Relaxed surfaces of BF7S (P63mc)

Miller indices refer to the conventional cell with roughly a = 6.0 Å, c = 9.0 Å. A slab's termination, or an adsorbate's site, needn't be the most stable one. Unless it was free, the lattice is the bulk crystal's, which may come from another functional.

A (0001) slab (4 B, 28 F and 4 S atoms), relaxed in r2SCAN+rVV10 with the first 18 atoms held:
36
Lattice="5.9538 0 0 -2.9769 5.1562 0 0 0 29.0747" pbc="T T F"
F -1.141 2.779 11.318
F 1.141 2.779 11.318
F 0 4.755 11.318
B 0 3.437 11.829
S 2.977 1.719 12.454
F 1.833 1.058 13.238
F 4.121 1.058 13.238
F 2.977 3.039 13.238
F 0 3.437 13.2
F 2.977 0.401 15.836
F 1.836 2.377 15.836
F 4.118 2.377 15.836
B 2.977 1.719 16.348
S 0 3.437 16.973
F 2.977 1.719 17.718
F 0 2.117 17.756
F -1.144 4.098 17.756
F 1.144 4.098 17.756
F 2.977 0.399 6.805
F 1.834 2.379 6.805
F 4.12 2.379 6.805
B 2.977 1.719 7.3
S 0 3.437 7.89
F 2.977 1.719 8.683
F 0 2.119 8.688
F -1.141 4.096 8.688
F 1.141 4.096 8.688
F -1.142 2.778 20.382
F 1.142 2.778 20.382
F 0 4.756 20.382
B 0 3.437 20.884
S 2.977 1.719 21.456
F 1.837 1.061 22.26
F 4.116 1.061 22.26
F 2.977 3.035 22.26
F 0 3.437 22.261

A (11-20) slab (8 B, 56 F and 8 S atoms), relaxed in r2SCAN+rVV10 with the first 28 atoms held:
72
Lattice="9.0365 0 0 0 10.3123 0 0 0 24.8179" pbc="T T F"
F 1.407 2.117 10.921
S 0.623 3.437 10.921
B 4.517 3.437 10.921
F 5.887 3.437 10.921
F 4.005 4.755 10.921
F 8.524 5.558 10.921
F 1.369 6.875 10.921
S 5.142 6.875 10.921
B 9.035 6.875 10.921
F 5.926 8.195 10.921
F 4.005 2.779 12.061
F 1.407 4.098 12.064
F 5.926 6.215 12.064
F 8.524 7.534 12.061
F 5.926 1.058 12.754
F 8.524 2.377 12.757
F 4.005 7.935 12.757
F 1.407 9.254 12.754
F 8.524 0.401 13.897
F 1.369 1.719 13.897
S 5.142 1.719 13.897
B 9.035 1.719 13.897
F 5.926 3.039 13.897
F 1.407 7.273 13.897
S 0.623 8.594 13.897
B 4.517 8.594 13.897
F 5.887 8.594 13.897
F 4.005 9.911 13.897
F 5.502 0.907 6.714
F 0.984 9.405 6.714
F 8.304 1.827 6.872
F 3.786 8.486 6.872
F 5.545 3.025 7.553
F 1.026 7.287 7.553
F 1.307 1.697 7.931
S 4.921 1.657 7.926
F 5.825 8.616 7.931
S 0.402 8.655 7.926
B 8.975 1.633 8.047
B 4.457 8.68 8.047
F 8.618 0.31 8.56
F 4.1 10.002 8.56
F 5.988 1.271 8.939
F 1.47 9.041 8.939
F 8.512 2.539 9.032
F 3.994 7.773 9.032
F 4.003 2.78 9.774
F 1.417 4.103 9.788
F 5.935 6.209 9.788
F 8.521 7.532 9.774
F 5.935 1.053 15.03
F 8.521 2.376 15.044
F 4.003 7.936 15.044
F 1.417 9.259 15.03
F 3.994 2.617 15.786
F 8.512 7.696 15.786
F 1.47 3.885 15.879
F 5.988 6.427 15.879
F 4.1 4.846 16.258
F 8.618 5.467 16.258
B 4.457 3.523 16.771
B 8.975 6.789 16.771
S 0.402 3.499 16.892
F 5.825 3.46 16.887
S 4.921 6.813 16.892
F 1.307 6.853 16.887
F 1.026 2.131 17.265
F 5.545 8.182 17.265
F 3.786 3.329 17.946
F 8.304 6.983 17.946
F 0.984 4.249 18.104
F 5.502 6.063 18.104

A (10-11) slab (6 B, 42 F and 6 S atoms), relaxed in r2SCAN+rVV10 with the first 23 atoms held:
54
Lattice="5.9538 0 0 2.9769 10.404 0 0 0 27.4358" pbc="T T F"
F 1.144 2.067 11.278
F 4.81 2.067 11.278
S 5.954 1.059 11.463
F 4.81 7.04 11.679
F 7.097 7.04 11.679
F 4.813 9.95 11.821
F 7.095 9.95 11.821
F 5.954 4.649 11.995
B 5.954 10.068 12.646
F 5.954 1.085 12.999
F 2.977 0.855 13.326
B 5.954 4.44 13.393
F 5.954 8.971 13.537
F 1.141 3.67 13.712
F 4.813 3.67 13.712
F 5.954 5.631 14.072
F 2.977 5.466 14.437
S 2.977 4.131 15.195
F 4.81 9.915 15.757
F 7.097 9.915 15.757
S 5.954 8.907 15.942
F 1.833 4.485 16.157
F 4.121 4.485 16.157
F 1.844 4.743 6.948
F 4.11 4.743 6.948
S 2.977 3.728 7.139
F 1.147 2.255 7.363
F 4.806 2.255 7.363
F 2.977 7.376 7.608
B 5.954 2.314 8.201
F 2.977 3.683 8.655
F 5.954 3.485 8.92
B 2.977 7.11 8.95
F 5.954 1.195 9.036
F 1.835 6.289 9.262
F 4.119 6.289 9.262
F 2.977 8.226 9.748
F 5.954 8.064 9.977
S 5.954 6.713 10.695
F 4.119 7.374 16.389
F 7.788 7.374 16.389
F 2.977 2.078 16.622
B 2.977 7.573 17.189
F 5.954 8.966 17.487
F 2.977 8.962 17.573
B 2.977 2.036 18.027
F 2.977 6.782 18.289
F 1.834 1.29 18.438
F 4.119 1.29 18.438
F 2.977 3.274 18.579
S 5.954 0.08 19.304
F 4.115 9.619 19.887
F 7.792 9.619 19.887
F 5.954 1.116 20.447

A (10-10) slab (6 B, 42 F and 6 S atoms), relaxed in r2SCAN+rVV10:
54
Lattice="5.9538 0 0 0 9.0365 0 0 0 28.2657" pbc="T T F"
F 2.977 8.599 6.791
F 1.843 5.943 7.458
F 4.11 5.943 7.458
B 2.977 0.021 8.08
S 2.977 5.171 8.146
F 2.977 1.394 8.183
F 0 1.383 8.486
F 1.834 8.521 8.769
F 4.12 8.521 8.769
F 1.145 4.053 9.132
F 4.809 4.053 9.132
F 2.977 5.926 9.463
S 0 0.585 9.794
B 0 4.545 9.815
F 0 5.914 9.837
F 1.138 1.372 10.471
F 4.816 1.372 10.471
F 0 4 11.106
F 0 8.472 11.965
F 1.142 5.891 12.638
F 4.812 5.891 12.638
F 0 1.323 13.274
S 0 5.1 13.293
B 0 8.988 13.272
F 2.977 1.348 13.644
F 1.141 8.48 13.941
F 4.813 8.48 13.941
F 1.836 3.962 14.325
F 4.118 3.962 14.325
F 0 5.866 14.621
S 2.977 0.582 14.972
B 2.977 4.47 14.994
F 2.977 5.841 14.991
F 1.835 1.373 15.628
F 4.119 1.373 15.628
F 2.977 3.954 16.301
F 2.977 8.518 17.16
F 1.839 5.89 17.795
F 4.115 5.89 17.795
F 2.977 1.396 18.429
B 2.977 0.027 18.451
S 2.977 5.103 18.471
F 0 1.408 18.803
F 1.832 8.571 19.134
F 4.122 8.571 19.134
F 1.143 4.003 19.497
F 4.811 4.003 19.497
F 2.977 5.901 19.78
S 0 0.653 20.12
F 0 5.912 20.083
B 0 4.539 20.185
F 1.134 1.424 20.808
F 4.82 1.424 20.808
F 0 4.081 21.474
